Relaxed crystal structures

Sc2Ti (I4/mmm), no spin, relaxed in r2SCAN:
{"group": "I4/mmm", "cell": {"a": 3.17, "c": 13.261}, "sites": [["Ti", "2a", 0, 0, 0], ["Sc", "4e", 0, 0, 0.3467]]}

MoGa2 (P6222), relaxed in r2SCAN:
{"group": "P6_222", "cell": {"a": 4.862, "c": 6.674}, "sites": [["Mo", "3d", 0.5, 0, 0.5], ["Ga", "6j", 0.1706, 0.3412, 0.5]]}

MoRh2 (Pnma), relaxed in r2SCAN:
{"group": "Pnma", "cell": {"a": 4.754, "b": 4.339, "c": 8.261}, "sites": [["Mo", "4c", 0.1698, 0.25, 0.1557], ["Rh", "4c", 0.1589, 0.25, 0.8293], ["Rh", "4c", 0.1661, 0.25, 0.4929]]}

Pa (I4/mmm), no spin, relaxed in r2SCAN:
{"group": "I4/mmm", "cell": {"a": 3.927, "c": 3.175}, "sites": [["Pa", "2a", 0, 0, 0]]}

MoRh2 (Cmcm), relaxed in r2SCAN:
{"group": "Cmcm", "cell": {"a": 8.206, "b": 4.807, "c": 4.318}, "sites": [["Mo", "4c", 0, 0.3282, 0.25], ["Rh", "8g", 0.3303, 0.3373, 0.25]]}
